Relaxed structures: Pm-3m RuAl(100) on Pnnm OsP2(010)

5 cells of RuAl(100) on 3 of OsP2(010), with [010] along [001]; the film is strained by +2.5% and −1.6% in the plane and −0.2% along its normal. The learned potential PET-MAD placed the film on the substrate, for up to three pairs of terminations. DFT then relaxed up to 6 Å on each side of the interface, with the rest of the substrate held and the rest of the film rigid, and the same atoms of each slab alone.

The interface (20 Al, 24 Os, 48 P and 20 Ru atoms), relaxed in r2SCAN+rVV10:
112
Lattice="2.9312 0 0 0 15.2639 0 0 0 48" pbc="T T F"
P 2.931 4.272 7.056
P 2.931 9.36 7.056
P 2.931 14.448 7.056
Os 1.462 2.612 7.917
Os 1.462 7.7 7.917
Os 1.462 12.788 7.917
P 0 0.875 8.544
P 0 5.963 8.544
P 0 11.05 8.544
P 1.467 3.369 10.006
P 1.467 8.457 10.006
P 1.467 13.545 10.006
Os 0.001 0.004 10.762
Os 0.001 5.092 10.762
Os 0.001 10.18 10.762
P 1.468 1.694 11.498
P 1.468 6.782 11.498
P 1.468 11.87 11.498
P 0 4.26 12.949
P 0 9.348 12.949
P 0 14.436 12.949
Os 1.466 2.544 13.697
Os 1.466 7.632 13.697
Os 1.466 12.72 13.697
P 0 0.828 14.445
P 0 5.916 14.445
P 0 11.004 14.445
P 1.466 3.372 15.896
P 1.466 8.46 15.896
P 1.466 13.548 15.896
Os 0 0 16.645
Os 0 5.088 16.645
Os 0 10.176 16.645
P 1.466 1.716 17.393
P 1.466 6.804 17.393
P 1.466 11.892 17.393
P 0 4.26 18.844
P 0 9.348 18.844
P 0 14.436 18.844
Os 1.466 2.544 19.592
Os 1.466 7.632 19.592
Os 1.466 12.72 19.592
P 0 0.828 20.34
P 0 5.916 20.34
P 0 11.004 20.34
P 1.466 3.372 21.791
P 1.466 8.46 21.791
P 1.466 13.548 21.791
Os 0 0 22.539
Os 0 5.088 22.539
Os 0 10.176 22.539
P 1.466 1.716 23.288
P 1.466 6.804 23.288
P 1.466 11.892 23.288
P 0.001 9.343 24.749
P 0 14.432 24.713
P 2.931 4.256 24.75
Os 1.466 12.72 25.443
Os 1.465 2.534 25.493
Os 1.466 7.647 25.518
P 2.931 0.823 26.248
P 0.001 11.018 26.245
P 0.001 5.909 26.282
P 1.466 13.682 27.546
P 1.467 3.393 27.669
P 1.467 8.577 27.717
Os 0 15.229 28.344
Os 0.001 5.048 28.438
Os 0.001 10.279 28.497
P 1.468 6.838 29.128
P 1.467 12.126 29.062
P 1.469 1.984 29.45
Ru 0.003 3.391 30.747
Ru 0.004 0.571 30.783
Ru 0.002 6.478 30.837
Ru 0.003 9.247 30.848
Ru 0.002 12.369 30.769
Al 1.469 14.076 32.167
Al 1.469 4.875 32.318
Al 1.468 10.88 32.264
Al 1.47 1.901 32.392
Al 1.469 7.909 32.446
Ru 0.004 0.279 33.748
Ru 0.003 12.53 33.696
Ru 0.004 3.372 33.796
Ru 0.003 6.383 33.795
Ru 0.003 9.485 33.81
Al 1.469 14.02 35.238
Al 1.469 1.813 35.257
Al 1.469 4.887 35.283
Al 1.469 7.921 35.276
Al 1.469 11.036 35.252
Ru 0.003 0.302 36.742
Ru 0.003 3.355 36.742
Ru 0.003 6.407 36.742
Ru 0.003 9.46 36.742
Ru 0.003 12.513 36.742
Al 1.47 1.828 38.184
Al 1.47 4.881 38.184
Al 1.47 7.934 38.184
Al 1.47 10.987 38.184
Al 1.47 14.04 38.184
Ru 0.004 0.3 39.742
Ru 0.004 3.353 39.742
Ru 0.004 6.406 39.742
Ru 0.004 9.459 39.742
Ru 0.004 12.511 39.742
Al 1.47 1.83 40.997
Al 1.47 4.883 40.997
Al 1.47 7.935 40.997
Al 1.47 10.988 40.997
Al 1.47 14.041 40.997

The strained slab of Pm-3m RuAl(100) alone (20 Al and 20 Ru atoms), relaxed in r2SCAN+rVV10:
40
Lattice="2.9312 0 0 0 15.2639 0 0 0 24" pbc="T T F"
Ru 0.004 0.517 6.991
Ru 0.004 3.122 6.965
Ru 0.004 6.686 6.965
Ru 0.004 9.293 6.993
Ru 0.004 12.53 7.009
Al 1.47 4.904 8.271
Al 1.469 10.949 8.358
Al 1.469 14.12 8.354
Al 1.469 1.841 8.544
Al 1.469 7.965 8.545
Ru 0.004 3.42 9.835
Ru 0.004 6.387 9.835
Ru 0.004 12.535 9.793
Ru 0.004 0.301 9.886
Ru 0.004 9.504 9.887
Al 1.469 1.869 11.347
Al 1.469 7.936 11.348
Al 1.469 11.038 11.345
Al 1.469 14.033 11.345
Al 1.469 4.903 11.354
Ru 0.004 0.324 12.804
Ru 0.004 3.377 12.804
Ru 0.004 6.429 12.804
Ru 0.004 9.482 12.804
Ru 0.004 12.535 12.804
Al 1.47 1.85 14.247
Al 1.47 4.903 14.247
Al 1.47 7.956 14.247
Al 1.47 11.009 14.247
Al 1.47 14.061 14.247
Ru 0.004 0.322 15.805
Ru 0.004 3.375 15.805
Ru 0.004 6.428 15.805
Ru 0.004 9.481 15.805
Ru 0.004 12.533 15.805
Al 1.47 1.852 17.06
Al 1.47 4.904 17.06
Al 1.47 7.957 17.06
Al 1.47 11.01 17.06
Al 1.47 14.063 17.06
